Relaxed structures: amorphous In0.8Ta0.2O1.7 on GaN

The learned potential PET-MAD made the insulator by melting and quenching. DFT then relaxed each cell, the stacks only partly.

A periodic stack with two interfaces, and hydrogen caps where the channel is cut (Ga120H18In35N120O84Ta9), relaxed in r2SCAN:
386
Lattice="9.5674 5.5237 0 -9.5674 5.5237 0 0 0 47.3095" pbc="T T T"
Ga -1.594 2.793 0.013
Ga 1.637 2.765 0.02
Ga 3.199 5.544 0.021
Ga 6.381 5.536 0.015
Ga -1.593 8.281 0.023
Ga -4.768 2.766 0.07
Ga -3.2 5.549 0.083
Ga 0.064 5.524 0.065
Ga 1.595 8.288 0.05
N 0.012 1.849 0.615
N -7.953 4.617 0.61
N -1.569 4.635 0.643
N 4.787 4.618 0.622
N -6.343 7.341 0.595
N -3.205 7.404 0.636
N -1.568 10.134 0.612
N -3.164 1.848 0.672
N -4.785 4.615 0.663
N 1.629 4.595 0.68
N 0.002 7.371 0.673
N 3.192 7.378 0.665
Ga -3.184 1.84 2.604
Ga 0.002 1.842 2.578
Ga -7.966 4.611 2.576
Ga -4.791 4.608 2.602
Ga -1.591 4.607 2.598
Ga 1.601 4.601 2.612
Ga 4.783 4.599 2.571
Ga 7.978 4.606 2.579
Ga -6.364 7.359 2.554
Ga -3.199 7.379 2.581
Ga -0.002 7.368 2.609
Ga 3.189 7.363 2.605
N 0 0 3.237
N -4.784 2.762 3.237
N -1.595 2.762 3.237
N 1.595 2.762 3.237
N 4.784 2.762 3.237
N -6.378 5.524 3.237
N -3.189 5.524 3.237
N 0 5.524 3.237
N 3.189 5.524 3.237
N 6.378 5.524 3.237
N -1.595 8.286 3.237
N 1.595 8.286 3.237
Ga 0 0 5.194
Ga -4.784 2.762 5.194
Ga -1.595 2.762 5.194
Ga 1.595 2.762 5.194
Ga 4.784 2.762 5.194
Ga -6.378 5.524 5.194
Ga -3.189 5.524 5.194
Ga 0 5.524 5.194
Ga 3.189 5.524 5.194
Ga 6.378 5.524 5.194
Ga -1.595 8.286 5.194
Ga 1.595 8.286 5.194
N -3.189 1.841 5.834
N 0 1.841 5.834
N 3.189 1.841 5.834
N -7.973 4.603 5.834
N -4.784 4.603 5.834
N -1.595 4.603 5.834
N 1.595 4.603 5.834
N 4.784 4.603 5.834
N 7.973 4.603 5.834
N -3.189 7.365 5.834
N 0 7.365 5.834
N 3.189 7.365 5.834
Ga -3.189 1.841 7.792
Ga 0 1.841 7.792
Ga 3.189 1.841 7.792
Ga -7.973 4.603 7.792
Ga -4.784 4.603 7.792
Ga -1.595 4.603 7.792
Ga 1.595 4.603 7.792
Ga 4.784 4.603 7.792
Ga 7.973 4.603 7.792
Ga -3.189 7.365 7.792
Ga 0 7.365 7.792
Ga 3.189 7.365 7.792
N 0 0 8.432
N -4.784 2.762 8.432
N -1.595 2.762 8.432
N 1.595 2.762 8.432
N 4.784 2.762 8.432
N -6.378 5.524 8.432
N -3.189 5.524 8.432
N 0 5.524 8.432
N 3.189 5.524 8.432
N 6.378 5.524 8.432
N -1.595 8.286 8.432
N 1.595 8.286 8.432
Ga 0 0 10.389
Ga -4.784 2.762 10.389
Ga -1.595 2.762 10.389
Ga 1.595 2.762 10.389
Ga 4.784 2.762 10.389
Ga -6.378 5.524 10.389
Ga -3.189 5.524 10.389
Ga 0 5.524 10.389
Ga 3.189 5.524 10.389
Ga 6.378 5.524 10.389
Ga -1.595 8.286 10.389
Ga 1.595 8.286 10.389
N -3.189 1.841 11.029
N 0 1.841 11.029
N 3.189 1.841 11.029
N -7.973 4.603 11.029
N -4.784 4.603 11.029
N -1.595 4.603 11.029
N 1.595 4.603 11.029
N 4.784 4.603 11.029
N 7.973 4.603 11.029
N -3.189 7.365 11.029
N 0 7.365 11.029
N 3.189 7.365 11.029
H -3.189 1.841 12.049
H 0 1.841 12.049
H 3.189 1.841 12.049
H -7.973 4.603 12.049
H -1.595 4.603 12.049
H 4.784 4.603 12.049
H -3.189 7.365 12.049
H 0 7.365 12.049
H 3.189 7.365 12.049
H -3.189 1.841 16.009
H 0 1.841 16.009
H 3.189 1.841 16.009
H -7.973 4.603 16.009
H -1.595 4.603 16.009
H 4.784 4.603 16.009
H -3.189 7.365 16.009
H 0 7.365 16.009
H 3.189 7.365 16.009
N -3.189 1.841 17.029
N 0 1.841 17.029
N 3.189 1.841 17.029
N -7.973 4.603 17.029
N -4.784 4.603 17.029
N -1.595 4.603 17.029
N 1.595 4.603 17.029
N 4.784 4.603 17.029
N 7.973 4.603 17.029
N -3.189 7.365 17.029
N 0 7.365 17.029
N 3.189 7.365 17.029
Ga 0 0 17.669
Ga -4.784 2.762 17.669
Ga -1.595 2.762 17.669
Ga 1.595 2.762 17.669
Ga 4.784 2.762 17.669
Ga -6.378 5.524 17.669
Ga -3.189 5.524 17.669
Ga 0 5.524 17.669
Ga 3.189 5.524 17.669
Ga 6.378 5.524 17.669
Ga -1.595 8.286 17.669
Ga 1.595 8.286 17.669
N 0 0 19.626
N -4.784 2.762 19.626
N -1.595 2.762 19.626
N 1.595 2.762 19.626
N 4.784 2.762 19.626
N -6.378 5.524 19.626
N -3.189 5.524 19.626
N 0 5.524 19.626
N 3.189 5.524 19.626
N 6.378 5.524 19.626
N -1.595 8.286 19.626
N 1.595 8.286 19.626
Ga -3.189 1.841 20.266
Ga 0 1.841 20.266
Ga 3.189 1.841 20.266
Ga -7.973 4.603 20.266
Ga -4.784 4.603 20.266
Ga -1.595 4.603 20.266
Ga 1.595 4.603 20.266
Ga 4.784 4.603 20.266
Ga 7.973 4.603 20.266
Ga -3.189 7.365 20.266
Ga 0 7.365 20.266
Ga 3.189 7.365 20.266
N -3.189 1.841 22.223
N 0 1.841 22.223
N 3.189 1.841 22.223
N -7.973 4.603 22.223
N -4.784 4.603 22.223
N -1.595 4.603 22.223
N 1.595 4.603 22.223
N 4.784 4.603 22.223
N 7.973 4.603 22.223
N -3.189 7.365 22.223
N 0 7.365 22.223
N 3.189 7.365 22.223
Ga 0 0 22.863
Ga -4.784 2.762 22.863
Ga -1.595 2.762 22.863
Ga 1.595 2.762 22.863
Ga 4.784 2.762 22.863
Ga -6.378 5.524 22.863
Ga -3.189 5.524 22.863
Ga 0 5.524 22.863
Ga 3.189 5.524 22.863
Ga 6.378 5.524 22.863
Ga -1.595 8.286 22.863
Ga 1.595 8.286 22.863
N 0 0 24.82
N -4.784 2.762 24.82
N -1.595 2.762 24.82
N 1.595 2.762 24.82
N 4.784 2.762 24.82
N -6.378 5.524 24.82
N -3.189 5.524 24.82
N 0 5.524 24.82
N 3.189 5.524 24.82
N 6.378 5.524 24.82
N -1.595 8.286 24.82
N 1.595 8.286 24.82
Ga 0.002 1.847 25.447
Ga -7.967 4.601 25.459
Ga -4.785 4.604 25.476
Ga -1.594 4.606 25.473
Ga 1.59 4.604 25.475
Ga 4.777 4.597 25.452
Ga -6.376 7.364 25.455
Ga -3.189 7.367 25.493
Ga -0.007 7.365 25.473
Ga 3.191 7.365 25.464
Ga 6.37 7.366 25.467
Ga -1.599 10.115 25.46
N -0.001 1.846 27.39
N -4.797 4.606 27.431
N -1.604 4.594 27.43
N 1.575 4.595 27.427
N 4.754 4.571 27.393
N -6.379 7.356 27.391
N -0.024 7.362 27.416
N 3.183 7.36 27.403
N 6.349 7.35 27.424
N -1.612 10.099 27.405
N 1.599 10.119 27.419
N -3.202 7.358 27.469
Ga -1.608 2.743 28.01
Ga 1.596 2.753 28.04
Ga 3.173 5.516 28.042
Ga 6.338 5.486 27.991
Ga 9.553 5.52 27.958
Ga 1.581 8.258 28.012
Ga 4.752 2.752 28.06
Ga -6.386 5.537 28.054
Ga -3.198 5.501 28.069
Ga -0.004 5.53 28.092
Ga -1.597 8.274 28.144
Ga 4.76 8.286 28.101
O 6.328 5.334 29.835
O 9.517 5.531 29.8
O -1.614 2.647 29.867
O 1.856 2.603 29.851
O -4.965 2.892 29.922
O -6.441 5.642 29.94
O -0.082 5.581 29.918
O 3.287 5.572 29.855
O 1.527 8.253 29.874
O 4.678 2.737 29.963
O -3.187 5.414 29.954
O -1.623 8.155 29.994
In 7.87 6.277 30.735
In 1.464 10.161 30.873
In -1.422 4.396 30.954
In 4.731 4.665 31.045
In -3.197 7.33 31.095
In 3.138 7.302 31.052
Ta 2.962 1.967 31.203
In -4.752 4.555 31.197
In -0.034 7.34 31.253
O -5.003 6.546 31.964
O 1.644 1 32.224
O 3.117 3.569 32.237
O -1.693 6.27 32.23
O 4.66 6.402 32.222
O 3.138 9.215 32.158
O 1.608 6.531 32.318
O 0.319 9.197 32.315
O 6.088 3.568 32.44
O -3.144 3.785 32.52
O -0.24 3.755 32.663
O 7.774 6.49 32.753
In 1.606 4.765 33.37
In 5.971 7.395 33.383
In -0.001 1.723 33.5
In 1.848 9.395 33.78
In -1.791 4.856 33.874
Ta 5.873 3.698 34.294
O 1.569 2.762 34.555
O -9.17 5.341 34.695
O 5.417 5.401 34.789
O -0.057 5.511 34.844
O -6.225 4.917 34.97
O -4.884 8.064 35.035
O -1.195 2.558 35.163
O 2.374 5.717 35.222
O 0.813 8.271 35.209
O -3.136 5.628 35.254
In -6.577 6.889 35.285
O -2.154 8.777 35.304
O -3.944 2.487 35.366
Ta -0.393 9.747 35.997
In -4.55 4.401 36.233
Ta 0.805 6.531 36.248
In 0.661 3.152 36.418
In 4.054 6.105 36.4
O 7.981 5.62 36.564
Ta -2.365 1.964 36.672
In -2.654 7.003 36.709
O 2.297 2.037 37.123
O -0.712 7.573 37.073
O -2.524 3.738 37.307
O 2.305 7.167 37.343
O 0.328 4.943 37.439
O 0.778 10.064 37.397
O 5.69 6.786 37.626
O 4.119 4.588 37.755
O -4.253 6.348 37.824
O -0.641 2.141 37.93
O -5.639 4.158 37.974
In 3.605 2.762 38.624
In -0.023 0.218 38.93
In -1.043 4.036 38.861
In 2.224 8.652 38.876
In 5.561 5.303 39.209
Ta -4.843 5.241 39.53
O 5.433 3.255 39.605
O 7.578 5.612 39.71
O -2.916 4.577 39.804
O -6.281 6.474 39.852
O 0.63 9.465 39.949
O 2.162 3.321 40.105
O -5.712 3.81 40.398
O 1.921 7.154 40.52
O -0.458 4.946 40.599
O 0.432 1.138 40.737
O 4.347 5.941 40.793
In 2.295 5.141 40.958
O -4.011 6.261 41.084
O -1.692 7.488 41.198
Ta -2.109 5.672 41.309
Ta 2.133 1.699 41.591
In 8.305 5.535 41.639
In 0.356 8.132 41.584
In -3.88 8.396 41.591
In 3.888 7.738 41.739
O 3.748 2.741 42.347
O 6.73 4.328 42.567
O -7.129 5.7 42.598
O 1.161 2.697 42.836
O -0.094 9.725 42.919
O -4.2 3.036 42.95
O 2.467 5.319 43.047
O -2.392 5.168 43.062
O 0.073 6.724 43.206
O 2.366 8.099 43.161
O -1.541 1.165 43.311
In 3.165 3.602 44.246
In 1.665 9.987 44.171
In -3.192 1.855 44.419
In -4.572 4.55 44.394
Ta 1.676 6.597 44.356
In -1.738 9.976 44.383
In 0.022 2.037 44.456
In -1.536 6.324 44.582
O -6.311 5.236 45.347
O 4.731 2.936 45.352
O -9.466 5.52 45.375
O 1.641 2.791 45.494
O -1.598 2.856 45.476
O -3.228 5.612 45.55
O 2.948 5.634 45.49
O 6.479 5.589 45.483
O 0.237 5.692 45.513
O -1.59 8.222 45.466
O 1.538 8.207 45.505
O -4.654 2.793 45.566
Ga 4.787 2.788 47.151
Ga -6.35 5.509 47.221
Ga -9.54 5.533 47.278

A periodic stack with two interfaces, and hydrogen caps where the channel is cut (Ga120H18In35N120O84Ta9), relaxed in r2SCAN:
386
Lattice="9.5674 5.5237 0 -9.5674 5.5237 0 0 0 47.1305" pbc="T T T"
Ga 0.035 5.542 0.015
Ga 6.414 5.549 -0.004
Ga 3.235 5.563 0.03
Ga -1.541 8.349 0.011
Ga 1.618 8.298 0.039
Ga 1.621 2.809 0.092
Ga -6.352 5.525 0.072
Ga -4.758 8.295 0.067
N -3.143 1.866 0.591
N 0.014 1.877 0.65
N -4.723 4.648 0.649
N -1.565 4.633 0.643
N 8.01 4.662 0.634
N -3.142 7.394 0.615
N 0.021 7.377 0.646
N 3.269 7.411 0.616
N 3.212 1.862 0.658
N -7.964 4.613 0.672
N 4.829 4.626 0.661
N 1.646 4.655 0.671
Ga -3.183 1.846 2.57
Ga -0.006 1.842 2.591
Ga 3.192 1.843 2.61
Ga -4.771 4.608 2.59
Ga -1.593 4.606 2.584
Ga 1.6 4.613 2.61
Ga 4.791 4.608 2.603
Ga 7.979 4.614 2.585
Ga -3.18 7.363 2.581
Ga 0.002 7.365 2.595
Ga 3.204 7.374 2.579
Ga 1.589 10.128 2.602
N 0 0 3.237
N -4.784 2.762 3.237
N -1.595 2.762 3.237
N 1.595 2.762 3.237
N 4.784 2.762 3.237
N -6.378 5.524 3.237
N -3.189 5.524 3.237
N 0 5.524 3.237
N 3.189 5.524 3.237
N 6.378 5.524 3.237
N -1.595 8.286 3.237
N 1.595 8.286 3.237
Ga 0 0 5.194
Ga -4.784 2.762 5.194
Ga -1.595 2.762 5.194
Ga 1.595 2.762 5.194
Ga 4.784 2.762 5.194
Ga -6.378 5.524 5.194
Ga -3.189 5.524 5.194
Ga 0 5.524 5.194
Ga 3.189 5.524 5.194
Ga 6.378 5.524 5.194
Ga -1.595 8.286 5.194
Ga 1.595 8.286 5.194
N -3.189 1.841 5.835
N 0 1.841 5.835
N 3.189 1.841 5.835
N -7.973 4.603 5.835
N -4.784 4.603 5.835
N -1.595 4.603 5.835
N 1.595 4.603 5.835
N 4.784 4.603 5.835
N 7.973 4.603 5.835
N -3.189 7.365 5.835
N 0 7.365 5.835
N 3.189 7.365 5.835
Ga -3.189 1.841 7.792
Ga 0 1.841 7.792
Ga 3.189 1.841 7.792
Ga -7.973 4.603 7.792
Ga -4.784 4.603 7.792
Ga -1.595 4.603 7.792
Ga 1.595 4.603 7.792
Ga 4.784 4.603 7.792
Ga 7.973 4.603 7.792
Ga -3.189 7.365 7.792
Ga 0 7.365 7.792
Ga 3.189 7.365 7.792
N 0 0 8.432
N -4.784 2.762 8.432
N -1.595 2.762 8.432
N 1.595 2.762 8.432
N 4.784 2.762 8.432
N -6.378 5.524 8.432
N -3.189 5.524 8.432
N 0 5.524 8.432
N 3.189 5.524 8.432
N 6.378 5.524 8.432
N -1.595 8.286 8.432
N 1.595 8.286 8.432
Ga 0 0 10.389
Ga -4.784 2.762 10.389
Ga -1.595 2.762 10.389
Ga 1.595 2.762 10.389
Ga 4.784 2.762 10.389
Ga -6.378 5.524 10.389
Ga -3.189 5.524 10.389
Ga 0 5.524 10.389
Ga 3.189 5.524 10.389
Ga 6.378 5.524 10.389
Ga -1.595 8.286 10.389
Ga 1.595 8.286 10.389
N -3.189 1.841 11.029
N 0 1.841 11.029
N 3.189 1.841 11.029
N -7.973 4.603 11.029
N -4.784 4.603 11.029
N -1.595 4.603 11.029
N 1.595 4.603 11.029
N 4.784 4.603 11.029
N 7.973 4.603 11.029
N -3.189 7.365 11.029
N 0 7.365 11.029
N 3.189 7.365 11.029
H -3.189 1.841 12.049
H 0 1.841 12.049
H 3.189 1.841 12.049
H -7.973 4.603 12.049
H -1.595 4.603 12.049
H 4.784 4.603 12.049
H -3.189 7.365 12.049
H 0 7.365 12.049
H 3.189 7.365 12.049
H -3.189 1.841 16.009
H 0 1.841 16.009
H 3.189 1.841 16.009
H -7.973 4.603 16.009
H -1.595 4.603 16.009
H 4.784 4.603 16.009
H -3.189 7.365 16.009
H 0 7.365 16.009
H 3.189 7.365 16.009
N -3.189 1.841 17.029
N 0 1.841 17.029
N 3.189 1.841 17.029
N -7.973 4.603 17.029
N -4.784 4.603 17.029
N -1.595 4.603 17.029
N 1.595 4.603 17.029
N 4.784 4.603 17.029
N 7.973 4.603 17.029
N -3.189 7.365 17.029
N 0 7.365 17.029
N 3.189 7.365 17.029
Ga 0 0 17.669
Ga -4.784 2.762 17.669
Ga -1.595 2.762 17.669
Ga 1.595 2.762 17.669
Ga 4.784 2.762 17.669
Ga -6.378 5.524 17.669
Ga -3.189 5.524 17.669
Ga 0 5.524 17.669
Ga 3.189 5.524 17.669
Ga 6.378 5.524 17.669
Ga -1.595 8.286 17.669
Ga 1.595 8.286 17.669
N 0 0 19.626
N -4.784 2.762 19.626
N -1.595 2.762 19.626
N 1.595 2.762 19.626
N 4.784 2.762 19.626
N -6.378 5.524 19.626
N -3.189 5.524 19.626
N 0 5.524 19.626
N 3.189 5.524 19.626
N 6.378 5.524 19.626
N -1.595 8.286 19.626
N 1.595 8.286 19.626
Ga -3.189 1.841 20.266
Ga 0 1.841 20.266
Ga 3.189 1.841 20.266
Ga -7.973 4.603 20.266
Ga -4.784 4.603 20.266
Ga -1.595 4.603 20.266
Ga 1.595 4.603 20.266
Ga 4.784 4.603 20.266
Ga 7.973 4.603 20.266
Ga -3.189 7.365 20.266
Ga 0 7.365 20.266
Ga 3.189 7.365 20.266
N -3.189 1.841 22.223
N 0 1.841 22.223
N 3.189 1.841 22.223
N -7.973 4.603 22.223
N -4.784 4.603 22.223
N -1.595 4.603 22.223
N 1.595 4.603 22.223
N 4.784 4.603 22.223
N 7.973 4.603 22.223
N -3.189 7.365 22.223
N 0 7.365 22.223
N 3.189 7.365 22.223
Ga 0 0 22.863
Ga -4.784 2.762 22.863
Ga -1.595 2.762 22.863
Ga 1.595 2.762 22.863
Ga 4.784 2.762 22.863
Ga -6.378 5.524 22.863
Ga -3.189 5.524 22.863
Ga 0 5.524 22.863
Ga 3.189 5.524 22.863
Ga 6.378 5.524 22.863
Ga -1.595 8.286 22.863
Ga 1.595 8.286 22.863
N 0 0 24.82
N -4.784 2.762 24.82
N -1.595 2.762 24.82
N 1.595 2.762 24.82
N 4.784 2.762 24.82
N -6.378 5.524 24.82
N -3.189 5.524 24.82
N 0 5.524 24.82
N 3.189 5.524 24.82
N 6.378 5.524 24.82
N -1.595 8.286 24.82
N 1.595 8.286 24.82
Ga -0.007 1.837 25.469
Ga 3.186 1.839 25.461
Ga -4.792 4.595 25.457
Ga -1.595 4.605 25.468
Ga 1.592 4.604 25.474
Ga 4.775 4.602 25.466
Ga -3.19 7.37 25.467
Ga -0.005 7.36 25.49
Ga 3.182 7.362 25.462
Ga 6.373 7.365 25.46
Ga -1.598 10.118 25.474
Ga 1.587 10.115 25.462
N -0.045 1.816 27.429
N -4.847 4.555 27.402
N -1.631 4.595 27.416
N 1.573 4.575 27.428
N 4.74 4.584 27.413
N -6.423 7.329 27.419
N -0.026 7.319 27.446
N 3.149 7.33 27.398
N -3.228 7.355 27.402
N 6.34 7.354 27.412
N -1.629 10.091 27.415
N 1.547 10.068 27.404
Ga 1.552 2.736 28.029
Ga -1.643 2.755 28.029
Ga -6.445 5.474 28.006
Ga -3.258 5.515 27.995
Ga 6.348 5.506 28.019
Ga 4.727 8.234 28.042
Ga -4.825 8.259 28.035
Ga -0.037 10.995 28.046
Ga -0.025 5.485 28.098
Ga 3.162 5.506 28.069
Ga -1.614 8.239 28.122
Ga 1.562 8.231 28.08
O -3.428 5.39 29.805
O 1.538 2.675 29.915
O -1.728 2.755 29.913
O 4.649 2.795 29.887
O -0.038 5.202 29.929
O -6.545 5.432 29.876
O -9.512 5.491 29.874
O 6.244 5.521 29.852
O 2.959 5.669 29.917
O 4.595 8.083 29.917
O -1.636 8.187 29.931
O 1.674 8.175 29.931
In -3.189 9.187 30.734
In -1.803 4.775 30.904
In -0.202 1.713 31.002
In -4.998 4.493 30.954
In -6.367 7.226 30.951
In 1.577 4.46 31.135
In 6.236 7.229 31.112
Ta 2.905 7.192 31.238
In 1.123 9.846 31.23
O 2.941 8.974 32.009
O -3.37 3.696 32.055
O 1.442 0.897 32.208
O 1.665 6.277 32.239
O 7.818 6.441 32.16
O 4.522 6.548 32.223
O -4.966 6.203 32.35
O 0.125 3.434 32.406
O 2.883 3.167 32.48
O -1.778 5.906 32.68
O -0.285 9.392 32.693
O -3.278 8.968 32.781
In -1.486 7.852 33.344
In -5.013 8.013 33.624
In -3.679 5.029 33.735
In 8.245 5.302 33.84
Ta 1.407 2.062 33.856
In -0.431 4.832 34.017
In 4.787 5.932 34.186
O 0.063 1.127 34.627
O 1.201 3.8 34.811
O -0.347 6.789 34.816
O -6.69 6.98 34.823
O -2.149 4.17 34.865
O 6.67 6.138 34.928
O 3.054 6.631 35.009
O -3.884 6.897 34.999
O 4.324 4.068 35.129
O -4.945 4.081 35.199
O -1.672 9.01 35.224
In 2.399 4.885 36.104
In -5.416 5.875 36.344
In 3.368 8.223 36.308
In -3.583 8.709 36.331
O 1.066 8.933 36.297
Ta -0.386 7.744 36.492
In -3.065 3.601 36.6
In 7.216 6.105 36.962
O 0.442 6.075 37.1
O -1.497 2.428 37.273
O 5.268 7.535 37.267
O -6.595 4.446 37.454
O -2.039 7.703 37.479
O -0.636 10.593 37.539
O -3.853 5.145 37.577
O 2.919 6.279 37.621
O -4.928 7.549 37.627
O 5.834 4.774 37.68
O 1.738 3.904 37.948
O 1.579 1.089 38.022
Ta 1.114 10.254 38.039
In 0.143 2.642 38.4
O 0.473 8.105 38.588
In 4.649 6.163 38.84
Ta 1.397 6.495 38.845
In -3.182 6.556 38.842
In 3.163 2.601 38.871
O -1.814 5.394 39.747
O 2.842 7.419 39.782
O 3.843 4.386 39.919
O 1.152 10.199 39.961
O -0.595 2.046 40.229
O 0.909 5.447 40.366
O 6.053 5.926 40.371
O 2.162 2.286 40.638
O -5.638 5.063 40.587
O -4.132 7.532 40.587
In 2.553 9.064 41.107
In 5.587 4.074 41.193
In 0.776 0.78 41.332
In -2.201 1.589 41.387
In 2.337 4.195 41.46
In -0.988 5.696 41.511
Ta -4.918 6.181 41.869
O 8.483 5.576 42.221
O -3.083 5.934 42.56
O 4.083 4.626 42.667
O -7.717 5.006 42.71
O -3.276 2.447 42.849
O 2.628 7.787 42.752
O -0.606 7.21 42.861
O 0.58 2.232 43.041
O -1.381 4.218 43.028
O -5.929 7.227 42.97
O -4.912 4.556 43.105
O 1.207 4.847 43.05
O -3.116 9.208 43.15
Ta -3.224 3.987 43.895
In 1.166 6.791 43.892
In -2.406 7.304 44.01
In 8.209 4.81 44.091
Ta 0.096 3.668 44.21
In -7.652 6.566 44.21
In 3.114 9.207 44.224
Ta 4.827 4.5 44.407
O -1.534 3.096 45.234
O 6.346 5.435 45.209
O -2.96 5.607 45.217
O 0.11 0.163 45.259
O 4.829 2.892 45.328
O -4.453 3.158 45.251
O 0.205 5.381 45.31
O 3.492 5.451 45.313
O -1.436 8.555 45.314
O 1.474 2.829 45.387
O -6.415 5.436 45.394
O 1.71 8.162 45.355
Ga 0.052 0.041 47.094
Ga -4.702 2.83 47.077
Ga -1.556 2.807 47.093
Ga -3.138 5.558 47.076
